Relaxed point defects in RuOsP4 (P2/m)

Each is one defect in a periodic cell, named by the atoms that it adds and removes. Nearby atoms may have rearranged, and its site needn't be the most stable one. Unless it was free, the lattice is the bulk crystal's, which may come from another functional.

One interstitial P atom (Os8P33Ru8, charge +2, atomic moments summing to 0.7 μB), relaxed in r2SCAN+rVV10:
49
Lattice="-5.1033 5.8244 5.8889 5.1033 5.8244 -5.8889 -5.099 5.8244 -5.903" pbc="T T T"
Os -2.554 13.098 -8.835
P -0.857 8.771 -8.081
P -0.857 11.613 -8.08
P -3.348 7.206 -6.626
P 1.734 7.285 -6.625
P -3.348 13.179 -6.626
Ru -0.006 5.836 -5.894
Ru 0.009 8.728 -5.885
Ru -5.093 14.606 -5.895
Ru -5.093 17.428 -5.895
Ru -5.065 8.544 -5.845
Ru -5.065 11.842 -5.845
P -3.581 10.193 -5.178
P 3.361 7.231 -5.139
P -1.724 7.265 -5.144
P -1.724 13.121 -5.144
P -1.492 10.194 -5.024
P 0.83 5.881 -3.757
P -4.285 5.764 -3.681
P 0.835 8.741 -3.677
P -4.285 14.622 -3.681
P -4.34 8.557 -3.574
P -4.34 11.829 -3.574
Os 2.5 4.368 -3.013
Os -2.522 4.369 -2.916
Os -2.558 7.281 -2.929
Os -7.633 10.192 -2.944
Os -2.603 10.193 -2.948
Os -7.657 13.11 -2.946
Os -2.558 13.105 -2.929
P -0.8 2.898 -2.221
P -0.8 5.84 -2.22
P -5.988 8.726 -2.154
P -0.833 8.737 -2.183
P -0.833 11.649 -2.182
P -5.988 11.659 -2.155
P 0.927 4.368 -1.378
P -3.332 4.369 -0.719
P -3.369 7.278 -0.736
P -8.466 10.193 -0.749
P -3.411 10.194 -0.721
Ru -5.093 5.834 0.004
Ru -5.108 8.727 -0.005
P -1.667 4.369 0.734
P -1.742 7.331 0.749
P -1.726 10.193 0.714
P -6.818 10.193 0.754
P -4.273 8.679 2.133
P -4.269 5.819 2.212

One interstitial P atom (Os8P33Ru8, charge +4, atomic moments summing to 0.9 μB), loosely relaxed in r2SCAN+rVV10:
49
Lattice="-5.1033 5.8244 5.8889 5.1033 5.8244 -5.8889 -5.099 5.8244 -5.903" pbc="T T T"
P -0.836 8.745 -8.108
P -0.836 11.642 -8.108
P -3.828 10.192 -7.129
P -3.364 7.217 -6.641
P 1.731 7.282 -6.623
P -3.364 13.166 -6.641
Ru -0.013 5.832 -5.896
Ru -5.07 8.649 -5.876
Ru -0.003 8.726 -5.903
Ru -5.07 11.735 -5.876
P -1.734 7.271 -5.152
P -1.734 13.116 -5.152
P 3.361 7.245 -5.144
P -3.577 10.193 -5.027
P -1.428 10.194 -4.993
P -4.283 5.773 -3.704
P 0.816 5.873 -3.742
P 0.824 8.726 -3.688
P -4.283 14.612 -3.705
P -4.362 8.546 -3.549
P -4.362 11.839 -3.549
Os 2.517 4.369 -3.006
Os -2.533 4.368 -2.935
Os -2.555 7.278 -2.933
Os 2.54 7.276 -2.946
Os -2.587 10.193 -2.941
Os -2.555 13.107 -2.933
P -0.825 2.889 -2.234
P -0.825 5.847 -2.235
P -0.826 8.719 -2.186
P -0.826 11.666 -2.186
P -6.014 8.734 -2.144
P -6.014 11.653 -2.144
P -3.365 4.369 -0.751
P -8.481 10.191 -0.751
P -3.373 7.281 -0.735
P -3.413 10.194 -0.711
Ru -5.106 5.837 -0.014
Ru -5.117 8.731 -0.008
Ru -0.001 8.754 0
Ru -0.001 11.627 0.001
P -1.755 4.367 0.737
P -1.743 7.313 0.745
P -6.829 10.194 0.743
P -1.722 10.191 0.698
P -4.287 8.69 2.147
P -4.279 5.837 2.201
Os -2.557 4.37 2.943
Os -2.564 7.288 2.943

Ru in place of one P atom (Os8P31Ru9, charge +1), loosely relaxed in r2SCAN+rVV10:
48
Lattice="-5.1033 5.8244 5.8889 5.1033 5.8244 -5.8889 -5.099 5.8244 -5.903" pbc="T T T"
Ru 0.305 10.955 -9.623
Os -2.451 10.226 -8.889
Os -2.547 13.118 -8.834
P -0.815 8.672 -8.06
P -0.88 11.75 -7.929
P -3.37 7.295 -6.672
P 1.733 7.282 -6.628
P -3.361 10.193 -6.646
P -3.374 13.127 -6.628
Ru 0.01 5.831 -5.897
Ru 0.001 8.731 -5.883
Ru -5.08 11.657 -5.912
Ru -5.111 14.593 -5.885
Ru -0.012 11.654 -5.84
P 3.39 7.312 -5.163
P -1.749 7.244 -5.142
P -1.72 10.17 -5.145
P -1.717 13.122 -5.135
P 0.848 5.84 -3.698
P -4.276 8.655 -3.707
P 0.812 8.732 -3.677
P -4.273 11.635 -3.71
P -4.261 14.534 -3.648
Os -7.638 10.185 -2.96
Os -2.559 10.179 -2.959
Os -2.493 4.405 -2.924
Os -2.581 7.247 -2.948
Os -2.537 13.085 -2.947
P -0.815 2.914 -2.223
P -0.805 5.795 -2.205
P -5.913 8.739 -2.21
P -0.873 8.679 -2.213
P -5.912 11.639 -2.217
P -0.831 11.646 -2.235
P -3.383 7.266 -0.751
P -8.453 10.181 -0.771
P -3.425 10.198 -0.795
P -3.366 4.373 -0.716
Ru 0.009 2.91 -0.013
Ru -5.09 8.745 -0.002
P -1.774 10.177 0.646
P -1.704 4.371 0.742
P -1.723 7.269 0.726
P -6.815 10.216 0.733
P -4.274 5.817 2.225
P -4.243 8.743 2.197
Os -2.54 7.286 2.93
Ru -5.113 5.838 5.791

Ru in place of one P atom (Os8P31Ru9, charge +3), loosely relaxed in r2SCAN+rVV10:
48
Lattice="-5.1033 5.8244 5.8889 5.1033 5.8244 -5.8889 -5.099 5.8244 -5.903" pbc="T T T"
Os -2.534 10.209 -8.852
Os -2.539 13.115 -8.844
P -0.82 8.738 -8.089
P -0.865 11.663 -8.049
P -3.487 7.436 -6.807
P 1.731 7.24 -6.625
P -3.374 10.209 -6.647
P -3.366 13.097 -6.642
Ru 0.037 5.828 -5.897
Ru -4.987 5.869 -5.858
Ru -0.022 8.71 -5.896
Ru -5.094 11.65 -5.906
Ru 0.002 11.644 -5.891
Ru -5.086 14.569 -5.882
Ru -2.204 6.613 -5.15
P -1.72 10.133 -5.164
P 3.392 7.299 -5.139
P -1.721 13.06 -5.146
P 0.837 5.85 -3.685
P 0.817 8.709 -3.712
P -4.305 8.798 -3.702
P -4.262 11.644 -3.705
P -4.28 14.549 -3.683
P -4.338 5.808 -3.61
Os -2.56 4.413 -2.958
Os -2.55 7.336 -2.97
Os -2.538 13.101 -2.951
Os -2.529 10.153 -2.947
P -0.827 2.936 -2.219
P -0.797 5.822 -2.184
P -5.922 8.742 -2.212
P -0.782 8.755 -2.181
P -5.912 11.636 -2.227
P -0.801 11.649 -2.206
P -8.476 10.132 -0.793
P -3.424 4.316 -0.73
P -3.39 7.259 -0.705
P -3.358 10.199 -0.729
Ru -0.027 2.946 -0.014
Ru -5.081 8.729 -0.015
P -1.748 4.376 0.729
P -1.719 7.279 0.715
P -6.806 10.103 0.71
P -1.68 10.204 0.747
P -4.27 5.809 2.184
P -4.269 8.759 2.178
Os -2.559 4.37 2.938
Os -2.557 7.291 2.918

Ru in place of one P atom (Os8P31Ru9, charge +5), loosely relaxed in r2SCAN+rVV10:
48
Lattice="-5.1033 5.8244 5.8889 5.1033 5.8244 -5.8889 -5.099 5.8244 -5.903" pbc="T T T"
Ru 0.303 11.091 -9.594
Os -2.428 10.239 -8.884
Os -2.542 13.129 -8.841
P -0.824 8.693 -8.054
P -0.946 11.772 -7.873
P -3.372 7.303 -6.683
P 1.732 7.284 -6.635
P -3.355 10.186 -6.643
P -3.361 13.133 -6.628
Ru 0.009 5.831 -5.895
Ru -0.002 8.73 -5.88
Ru -5.067 11.658 -5.898
Ru -0.012 11.655 -5.842
P -1.726 7.262 -5.194
P 3.368 7.334 -5.16
P -1.723 10.159 -5.145
P -1.721 13.127 -5.133
P 0.879 5.843 -3.721
P -4.273 8.628 -3.71
P 0.807 8.723 -3.679
P -4.267 11.596 -3.696
P -4.247 14.561 -3.697
Os -2.659 7.016 -2.985
Os -2.551 10.145 -2.955
Os -7.646 10.187 -2.955
Os -2.524 4.491 -2.949
Os -2.544 13.114 -2.943
P -0.815 2.936 -2.213
P -0.737 5.796 -2.193
P -5.911 8.746 -2.217
P -0.875 8.659 -2.226
P -5.916 11.631 -2.215
P -0.847 11.632 -2.24
P -8.469 10.185 -0.782
P -3.417 10.197 -0.793
P -3.374 4.348 -0.675
P -3.39 7.298 -0.696
Ru 0.009 2.898 -0.02
Ru -5.085 8.748 -0.005
Ru -0.01 8.754 -0.014
P -1.778 10.147 0.646
P -1.692 4.379 0.749
P -1.703 7.264 0.719
P -6.798 10.192 0.684
P -4.276 5.815 2.237
P -4.236 8.761 2.201
Os -2.535 7.293 2.913
Ru -5.108 5.836 5.861

Ru in place of one P atom (Os8P31Ru9, charge -1, atomic moments summing to 1.9 μB), loosely relaxed in r2SCAN+rVV10:
48
Lattice="-5.1033 5.8244 5.8889 5.1033 5.8244 -5.8889 -5.099 5.8244 -5.903" pbc="T T T"
P -0.829 8.756 -8.102
P -0.885 11.646 -8.038
P -3.358 7.282 -6.653
P 1.714 7.285 -6.662
P -3.386 10.177 -6.648
P -3.384 13.114 -6.648
Ru 0.009 8.75 -5.909
Ru -5.087 11.646 -5.903
P -1.703 7.274 -5.156
P 3.361 7.282 -5.176
P -1.728 10.187 -5.164
P -1.727 13.114 -5.163
Ru -4.417 5.82 -3.65
P 0.825 5.821 -3.701
P -4.29 8.579 -3.691
P 0.82 8.753 -3.698
P -4.28 11.646 -3.709
P -4.29 14.713 -3.69
Os -7.634 10.183 -2.965
Os -2.564 10.193 -2.969
Os -7.634 13.106 -2.963
Os -2.564 13.096 -2.968
Os -2.443 4.315 -2.937
Os 2.523 4.337 -2.948
Os -2.445 7.326 -2.937
Os 2.522 7.305 -2.949
P -0.806 2.885 -2.201
P -0.791 5.821 -2.222
P -5.932 8.71 -2.213
P -0.807 8.756 -2.201
P -5.913 11.645 -2.227
P -0.853 11.645 -2.25
P -8.46 10.185 -0.765
P -3.388 10.192 -0.774
P -3.346 4.365 -0.743
P -3.346 7.287 -0.743
Ru -0.023 11.645 -0.08
Ru 0.004 2.879 -0.007
Ru -5.097 5.827 0.005
Ru -5.092 8.729 -0.02
Ru 0.006 8.763 -0.007
Ru -5.097 11.652 -0.025
P -1.701 4.363 0.741
P -1.701 7.281 0.742
P -6.806 10.202 0.733
P -1.742 10.185 0.713
P -4.272 5.821 2.203
P -4.282 8.713 2.192

Ru in place of one P atom (Os8P31Ru9, charge -3), loosely relaxed in r2SCAN+rVV10:
48
Lattice="-5.1033 5.8244 5.8889 5.1033 5.8244 -5.8889 -5.099 5.8244 -5.903" pbc="T T T"
P -0.831 8.758 -8.105
P -0.923 11.624 -7.991
P 1.714 7.265 -6.67
P -3.371 7.251 -6.64
P -3.401 10.147 -6.64
P -3.401 13.118 -6.635
Ru 0.013 8.729 -5.91
Ru -5.082 11.633 -5.889
Ru -0.016 11.627 -5.865
P 3.355 7.257 -5.171
P -1.741 10.154 -5.154
P -1.703 7.232 -5.144
P -1.74 13.102 -5.148
P 0.834 5.806 -3.704
P -4.331 8.375 -3.707
P 0.806 8.75 -3.686
P -4.29 11.649 -3.692
P -4.363 14.984 -3.718
Ru -4.495 5.82 -3.571
Os -7.634 10.171 -2.958
Os -2.561 10.196 -2.968
Os -7.634 13.1 -2.955
Os -2.541 13.055 -2.958
Os 2.493 4.308 -2.938
Os -2.409 4.381 -2.919
Os -2.406 7.231 -2.916
Os 2.5 7.303 -2.937
P -0.833 2.862 -2.215
P -0.749 5.808 -2.204
P -5.934 8.683 -2.221
P -0.834 8.752 -2.22
P -5.909 11.633 -2.228
P -0.874 11.63 -2.244
P -8.473 10.184 -0.756
P -3.396 10.163 -0.787
P -3.341 4.356 -0.735
P -3.343 7.249 -0.734
Ru -0.06 11.627 -0.111
Ru -0.009 2.855 -0.017
Ru -5.095 8.7 -0.024
Ru -0.016 8.764 -0.02
Ru -5.093 11.628 -0.029
P -6.808 10.196 0.746
P -1.758 10.182 0.711
P -1.696 4.342 0.751
P -1.697 7.272 0.753
P -4.28 5.807 2.214
P -4.303 8.689 2.202

Ru in place of one P atom (Os8P31Ru9, charge +2, atomic moments summing to 1 μB), loosely relaxed in r2SCAN+rVV10:
48
Lattice="-5.1033 5.8244 5.8889 5.1033 5.8244 -5.8889 -5.099 5.8244 -5.903" pbc="T T T"
Ru 0.323 11.011 -9.61
Os -2.44 10.233 -8.889
Os -2.554 13.123 -8.836
P -0.817 8.679 -8.055
P -0.909 11.766 -7.913
P -3.359 7.296 -6.67
P 1.731 7.281 -6.63
P -3.357 10.191 -6.643
P -3.375 13.127 -6.627
Ru 0.011 5.829 -5.899
Ru -5.088 8.725 -5.914
Ru -0.001 8.731 -5.884
Ru -5.084 11.651 -5.91
Ru -5.108 14.597 -5.888
Ru -0.011 11.656 -5.844
P 3.378 7.32 -5.161
P -1.742 7.241 -5.143
P -1.716 10.168 -5.145
P -1.715 13.125 -5.138
P 0.848 5.839 -3.703
P -4.273 8.656 -3.704
P 0.809 8.735 -3.679
P -4.27 11.617 -3.711
P -4.258 14.509 -3.662
Os -2.579 7.236 -2.953
Os -7.642 10.188 -2.958
Os -2.554 10.18 -2.959
Os -2.515 4.387 -2.94
Os -2.536 13.099 -2.948
P -0.807 2.916 -2.21
P -0.805 5.785 -2.205
P -5.914 8.746 -2.211
P -0.873 8.673 -2.215
P -5.914 11.638 -2.215
P -0.836 11.637 -2.242
P -3.383 7.265 -0.755
P -8.451 10.179 -0.772
P -3.423 10.198 -0.794
P -3.37 4.365 -0.719
Ru -5.088 8.749 -0.003
P -1.777 10.17 0.646
P -1.709 4.367 0.742
P -1.726 7.266 0.721
P -6.814 10.212 0.726
P -4.273 5.818 2.225
P -4.239 8.748 2.194
Os -2.539 7.289 2.925
Ru -5.108 5.838 5.824

Ru in place of one P atom (Os8P31Ru9, charge +4, atomic moments summing to 1 μB), loosely relaxed in r2SCAN+rVV10:
48
Lattice="-5.1033 5.8244 5.8889 5.1033 5.8244 -5.8889 -5.099 5.8244 -5.903" pbc="T T T"
Ru 0.308 11.101 -9.603
Os -2.432 10.233 -8.888
Os -2.547 13.126 -8.839
P -0.816 8.687 -8.062
P -0.934 11.77 -7.885
P -3.381 7.305 -6.677
P 1.737 7.281 -6.635
P -3.353 10.189 -6.648
P -3.37 13.131 -6.626
Ru 0.013 5.827 -5.898
Ru 0.001 8.727 -5.88
Ru -5.069 11.651 -5.902
Ru -0.015 11.655 -5.843
P -1.726 7.255 -5.192
P 3.375 7.331 -5.16
P -1.723 10.158 -5.147
P -1.726 13.123 -5.133
P 0.875 5.842 -3.721
P -4.272 8.625 -3.709
P 0.807 8.721 -3.676
P -4.264 11.616 -3.702
P -4.245 14.577 -3.672
Os -2.66 7.029 -2.981
Os -2.553 10.14 -2.956
Os -7.646 10.186 -2.951
Os -2.508 4.497 -2.94
Os -2.539 13.109 -2.946
P -0.814 2.935 -2.216
P -0.736 5.803 -2.192
P -5.914 8.739 -2.218
P -0.878 8.656 -2.217
P -5.912 11.633 -2.219
P -0.846 11.637 -2.247
P -8.476 10.185 -0.78
P -3.417 10.192 -0.794
P -3.373 4.352 -0.676
P -3.388 7.292 -0.692
Ru -0.015 11.66 -0.07
Ru 0.007 2.913 -0.016
Ru -5.089 8.743 -0.005
Ru -0.012 8.755 0.002
P -1.775 10.159 0.645
P -1.7 7.264 0.729
P -6.801 10.192 0.689
P -1.696 4.377 0.754
P -4.275 5.815 2.23
P -4.236 8.752 2.2
Os -2.539 7.287 2.924

Ru in place of one P atom (Os8P31Ru9, charge -2, atomic moments summing to 0.9 μB), loosely relaxed in r2SCAN+rVV10:
48
Lattice="-5.1033 5.8244 5.8889 5.1033 5.8244 -5.8889 -5.099 5.8244 -5.903" pbc="T T T"
P -0.842 8.742 -8.099
P -0.902 11.632 -8.013
P 1.718 7.27 -6.66
P -3.376 7.257 -6.648
P -3.401 10.159 -6.643
P -3.394 13.111 -6.637
Ru 0.009 8.732 -5.908
Ru -5.09 11.641 -5.892
Ru -0.01 11.629 -5.87
P -1.717 7.247 -5.153
P 3.361 7.267 -5.164
P -1.739 10.163 -5.161
P -1.736 13.101 -5.151
P 0.829 5.817 -3.699
P -4.282 8.549 -3.689
P 0.812 8.738 -3.69
P -4.288 11.661 -3.698
P -4.329 14.838 -3.691
Ru -4.497 5.638 -3.628
Os -7.636 10.17 -2.952
Os -2.572 10.178 -2.971
Os -7.646 13.092 -2.959
Os -2.551 13.062 -2.958
Os 2.5 4.314 -2.94
Os -2.398 4.366 -2.908
Os -2.463 7.292 -2.941
Os 2.514 7.303 -2.939
P -0.823 2.863 -2.2
P -0.774 5.823 -2.21
P -5.928 8.691 -2.214
P -0.833 8.735 -2.208
P -5.917 11.636 -2.226
P -0.862 11.641 -2.25
P -3.363 7.26 -0.753
P -3.401 10.171 -0.779
P -3.34 4.361 -0.728
P -8.467 10.176 -0.749
Ru -0.054 11.627 -0.097
Ru -0.002 2.864 0.003
Ru -5.099 8.71 -0.016
Ru -0.015 8.754 -0.016
Ru -5.096 11.638 -0.026
P -1.715 7.269 0.741
P -6.803 10.2 0.748
P -1.76 10.174 0.711
P -1.699 4.349 0.759
P -4.279 5.803 2.208
P -4.3 8.694 2.204

Os in place of one P atom (Os9P31Ru8, charge +1), loosely relaxed in r2SCAN+rVV10:
48
Lattice="-5.1033 5.8244 5.8889 5.1033 5.8244 -5.8889 -5.099 5.8244 -5.903" pbc="T T T"
Os 0.354 10.99 -9.596
Os -2.452 10.226 -8.886
Os -2.553 13.124 -8.838
P -0.825 8.661 -8.057
P -0.889 11.77 -7.922
P -3.371 7.295 -6.675
P 1.734 7.278 -6.633
P -3.361 10.191 -6.646
P -3.379 13.123 -6.633
Ru 0.003 8.726 -5.884
Ru -5.082 11.653 -5.911
Ru -0.012 11.651 -5.838
P 3.392 7.307 -5.163
P -1.749 7.244 -5.147
P -1.721 10.165 -5.145
P -1.721 13.118 -5.137
P 0.846 5.844 -3.701
P -4.281 8.663 -3.711
P 0.807 8.735 -3.679
P -4.273 11.641 -3.71
P -4.285 14.544 -3.646
Os -2.591 7.255 -2.953
Os -7.64 10.185 -2.958
Os -2.563 10.178 -2.96
Os -2.542 13.09 -2.953
Os -2.472 4.407 -2.929
P -0.808 2.909 -2.221
P -0.806 5.807 -2.207
P -5.913 8.743 -2.213
P -0.874 8.681 -2.213
P -5.913 11.639 -2.221
P -0.839 11.653 -2.237
P -3.382 7.264 -0.752
P -8.45 10.17 -0.772
P -3.425 10.194 -0.796
P -3.361 4.368 -0.714
Ru 0.008 2.906 -0.011
Ru -5.088 8.74 -0.002
Ru -0.014 8.76 0.016
Ru -5.092 11.65 -0.01
P -1.703 4.367 0.746
P -1.724 7.263 0.725
P -6.807 10.207 0.727
P -1.771 10.177 0.651
P -4.279 5.816 2.227
P -4.246 8.739 2.194
Os -2.545 7.285 2.929
Ru -5.101 5.83 5.803

Os in place of one P atom (Os9P31Ru8, charge +3), loosely relaxed in r2SCAN+rVV10:
48
Lattice="-5.1033 5.8244 5.8889 5.1033 5.8244 -5.8889 -5.099 5.8244 -5.903" pbc="T T T"
Os -2.532 10.208 -8.854
Os -2.54 13.116 -8.843
P -0.823 8.733 -8.092
P -0.868 11.662 -8.049
P -3.473 7.448 -6.811
P 1.73 7.241 -6.624
P -3.373 10.214 -6.645
P -3.367 13.093 -6.641
Ru 0.038 5.824 -5.896
Ru -4.988 5.87 -5.861
Ru -0.042 8.706 -5.894
Ru -5.093 11.648 -5.903
Ru 0.001 11.638 -5.892
Ru -5.085 14.57 -5.881
Os -2.185 6.628 -5.167
P -1.725 10.145 -5.157
P 3.393 7.301 -5.139
P -1.719 13.055 -5.144
P 0.84 5.843 -3.682
P 0.812 8.709 -3.71
P -4.293 8.789 -3.7
P -4.26 11.647 -3.703
P -4.281 14.546 -3.682
P -4.337 5.808 -3.61
Os -2.564 4.409 -2.958
Os -2.536 7.311 -2.959
Os -2.531 10.164 -2.946
Os -2.536 13.107 -2.95
P -0.826 2.937 -2.214
P -0.793 5.812 -2.178
P -5.92 8.743 -2.213
P -0.788 8.754 -2.18
P -5.915 11.639 -2.234
P -0.801 11.653 -2.205
P -8.486 10.135 -0.802
P -3.427 4.309 -0.728
P -3.392 7.269 -0.705
P -3.347 10.198 -0.736
Ru -0.023 2.945 -0.012
Ru -5.09 8.74 -0.01
P -1.748 4.374 0.729
P -1.722 7.278 0.713
P -6.815 10.103 0.714
P -1.679 10.206 0.747
P -4.273 5.809 2.182
P -4.272 8.76 2.179
Os -2.562 4.37 2.935
Os -2.56 7.291 2.907

Os in place of one P atom (Os9P31Ru8, charge +5), loosely relaxed in r2SCAN+rVV10:
48
Lattice="-5.1033 5.8244 5.8889 5.1033 5.8244 -5.8889 -5.099 5.8244 -5.903" pbc="T T T"
Os 0.34 11.085 -9.57
Os -2.427 10.242 -8.883
Os -2.543 13.133 -8.841
P -0.832 8.69 -8.046
P -0.94 11.785 -7.869
P -3.368 7.309 -6.682
P 1.736 7.284 -6.633
P -3.355 10.191 -6.644
P -3.364 13.135 -6.629
Ru 0.013 5.83 -5.898
Ru 0 8.729 -5.878
Ru -5.069 11.659 -5.902
Ru -0.014 11.655 -5.836
P -1.726 7.264 -5.196
P 3.372 7.331 -5.156
P -1.723 10.158 -5.146
P -1.722 13.125 -5.133
P 0.873 5.847 -3.72
P -4.283 8.649 -3.715
P 0.807 8.724 -3.68
P -4.264 11.591 -3.703
P -4.261 14.544 -3.698
Os -2.691 7.023 -3.008
Os -2.551 10.133 -2.954
Os -7.647 10.189 -2.953
Os -2.52 4.463 -2.945
Os -2.549 13.118 -2.946
P -0.802 2.931 -2.214
P -0.755 5.8 -2.2
P -0.875 8.65 -2.226
P -5.915 8.752 -2.216
P -5.913 11.629 -2.217
P -0.852 11.632 -2.239
P -8.469 10.187 -0.782
P -3.415 10.196 -0.791
P -3.37 4.344 -0.671
P -3.393 7.294 -0.702
Ru 0.008 2.901 -0.02
Ru -5.082 8.747 -0.006
Ru -0.013 8.757 -0.011
P -1.705 7.263 0.713
P -6.79 10.188 0.688
P -1.772 10.161 0.651
P -1.692 4.379 0.751
P -4.279 5.817 2.24
P -4.23 8.763 2.196
Os -2.533 7.292 2.91
Ru -5.099 5.84 5.861

Os in place of one P atom (Os9P31Ru8, charge -1), loosely relaxed in r2SCAN+rVV10:
48
Lattice="-5.1033 5.8244 5.8889 5.1033 5.8244 -5.8889 -5.099 5.8244 -5.903" pbc="T T T"
P -0.813 8.764 -8.102
P -0.878 11.657 -8.047
P 1.708 7.284 -6.674
P -3.345 7.292 -6.644
P -3.378 10.168 -6.642
P -3.392 13.117 -6.646
Ru 0.013 8.748 -5.906
Ru -5.075 11.63 -5.898
Ru -5.094 14.586 -5.899
P -1.676 7.261 -5.153
P 3.334 7.293 -5.179
P -1.723 10.185 -5.157
P -1.726 13.118 -5.169
P 0.842 5.803 -3.71
Os -4.453 6.043 -3.689
P -4.331 8.445 -3.682
P 0.807 8.764 -3.688
P -4.277 11.605 -3.704
P -4.272 14.66 -3.696
Os -2.509 4.358 -2.967
Os -7.64 10.193 -2.968
Os -2.545 10.215 -2.962
Os -7.628 13.108 -2.955
Os -2.565 13.114 -2.975
Os 2.53 4.33 -2.945
Os -2.37 7.228 -2.913
Os 2.493 7.315 -2.942
P -0.854 11.633 -2.269
P -0.831 2.916 -2.205
P -0.749 5.799 -2.211
P -5.955 8.717 -2.202
P -0.814 8.771 -2.198
P -5.909 11.641 -2.229
P -3.363 4.372 -0.758
P -8.471 10.188 -0.775
P -3.375 10.187 -0.775
P -3.323 7.268 -0.721
Ru -0.022 11.653 -0.058
Ru -0.011 2.875 -0.019
Ru -5.1 5.832 0.005
Ru -5.089 8.729 -0.021
Ru -5.086 11.64 -0.031
P -1.71 4.365 0.731
P -6.818 10.204 0.717
P -1.738 10.178 0.726
P -1.686 7.275 0.76
P -4.272 5.832 2.196
P -4.282 8.726 2.197

Os in place of one P atom (Os9P31Ru8, charge -3), loosely relaxed in r2SCAN+rVV10:
48
Lattice="-5.1033 5.8244 5.8889 5.1033 5.8244 -5.8889 -5.099 5.8244 -5.903" pbc="T T T"
Os -2.54 10.166 -8.832
Os -2.539 13.092 -8.826
P -0.786 8.711 -8.121
P -0.838 11.63 -8.054
P -3.495 7.263 -6.751
P 1.806 7.266 -6.636
P -3.392 10.148 -6.635
P -3.358 13.093 -6.624
Ru 0.152 8.676 -5.938
Ru -5.083 11.632 -5.907
Ru -5.083 14.553 -5.906
Os -1.903 7.275 -5.307
P -1.733 13.097 -5.171
P 3.395 7.268 -5.141
P -1.809 9.772 -5.141
P -4.312 5.814 -3.665
P 0.845 5.834 -3.705
P -4.307 8.72 -3.67
P 0.845 8.698 -3.707
P -4.245 11.627 -3.717
P -4.244 14.557 -3.718
Os -2.531 13.093 -2.97
Os -2.568 4.393 -2.929
Os -2.564 10.144 -2.931
Os -7.643 10.191 -2.943
Os -2.607 7.266 -2.842
P -0.848 2.93 -2.211
P -0.818 5.821 -2.202
P -5.938 8.727 -2.169
P -0.819 8.711 -2.204
P -5.888 11.644 -2.229
P -0.849 11.606 -2.208
P -3.386 4.392 -0.723
P -3.431 7.267 -0.701
P -3.388 10.141 -0.725
P -8.498 10.212 -0.748
Ru -0.058 2.948 -0.009
Ru -5.106 5.832 0.007
Ru -5.098 8.693 0.002
Ru -0.062 11.589 -0.008
Ru -4.955 11.679 -0.045
P -1.743 4.385 0.735
P -1.73 7.266 0.722
P -1.746 10.151 0.734
P -6.93 10.636 0.754
P -4.295 5.793 2.189
P -4.294 8.74 2.186
Os -2.566 7.266 2.911

Os in place of one P atom (Os9P31Ru8, charge +2, atomic moments summing to 0.9 μB), loosely relaxed in r2SCAN+rVV10:
48
Lattice="-5.1033 5.8244 5.8889 5.1033 5.8244 -5.8889 -5.099 5.8244 -5.903" pbc="T T T"
Os 0.352 11.016 -9.592
Os -2.441 10.234 -8.889
P -0.826 8.674 -8.047
P -0.904 11.781 -7.912
P -3.358 7.296 -6.674
P 1.732 7.277 -6.63
P -3.357 10.192 -6.646
P -3.377 13.128 -6.629
Ru -0.002 8.723 -5.88
Ru -5.082 11.651 -5.91
Ru -5.111 14.598 -5.887
Ru -0.011 11.649 -5.841
P 3.381 7.318 -5.158
P -1.745 7.238 -5.145
P -1.719 10.164 -5.146
P -1.716 13.119 -5.139
P 0.844 5.842 -3.703
P -4.28 8.67 -3.709
P 0.807 8.737 -3.678
P -4.267 11.62 -3.713
P -4.275 14.508 -3.661
Os -2.598 7.245 -2.956
Os -7.641 10.19 -2.959
Os -2.555 10.178 -2.959
Os -2.541 13.109 -2.951
Os -2.505 4.386 -2.942
Os 2.54 7.301 -2.934
P -0.798 2.914 -2.21
P -0.812 5.792 -2.207
P -5.916 8.749 -2.212
P -0.875 8.672 -2.215
P -5.912 11.638 -2.219
P -0.839 11.644 -2.242
P -3.384 7.26 -0.752
P -8.447 10.175 -0.775
P -3.425 10.195 -0.796
P -3.366 4.357 -0.714
Ru 0.012 2.899 -0.013
Ru -5.086 8.742 -0.003
Ru -5.094 11.648 -0.012
P -1.776 10.176 0.648
P -1.705 4.367 0.742
P -1.724 7.264 0.718
P -6.808 10.201 0.722
P -4.275 5.818 2.225
P -4.238 8.748 2.191
Os -2.537 7.291 2.921
Ru -5.097 5.837 5.831

Os in place of one P atom (Os9P31Ru8, charge +4, atomic moments summing to 1 μB), loosely relaxed in r2SCAN+rVV10:
48
Lattice="-5.1033 5.8244 5.8889 5.1033 5.8244 -5.8889 -5.099 5.8244 -5.903" pbc="T T T"
Os 0.358 11.066 -9.576
Os -2.429 10.241 -8.886
P -0.832 8.685 -8.044
P -0.927 11.789 -7.888
P -3.361 7.299 -6.682
P 1.733 7.283 -6.63
P -3.353 10.19 -6.643
P -3.369 13.132 -6.631
Ru -0.002 8.729 -5.881
Ru -5.074 11.655 -5.905
Ru -0.013 11.656 -5.839
P -1.732 7.25 -5.18
P 3.372 7.33 -5.154
P -1.718 10.162 -5.147
P -1.72 13.126 -5.139
P 0.862 5.844 -3.715
P -4.286 8.661 -3.712
P 0.804 8.728 -3.681
P -4.264 11.596 -3.708
P -4.269 14.524 -3.694
Os -2.513 4.419 -2.95
Os -2.649 7.124 -2.98
Os -2.552 10.146 -2.955
Os -7.648 10.189 -2.959
Os 2.546 7.306 -2.937
Os -2.545 13.122 -2.947
P -0.792 2.927 -2.204
P -0.777 5.788 -2.203
P -0.875 8.652 -2.223
P -5.918 8.754 -2.212
P -5.914 11.63 -2.217
P -0.848 11.634 -2.238
P -8.458 10.178 -0.783
P -3.419 10.195 -0.789
P -3.369 4.353 -0.694
P -3.392 7.277 -0.718
Ru 0.012 2.897 -0.015
Ru -5.084 8.749 -0.003
Ru -0.014 8.761 -0.004
Ru -5.091 11.654 -0.013
P -1.7 4.372 0.747
P -1.716 7.26 0.717
P -6.803 10.199 0.696
P -1.774 10.163 0.65
P -4.28 5.817 2.234
P -4.233 8.759 2.193
Os -2.535 7.293 2.914
Ru -5.095 5.841 5.87
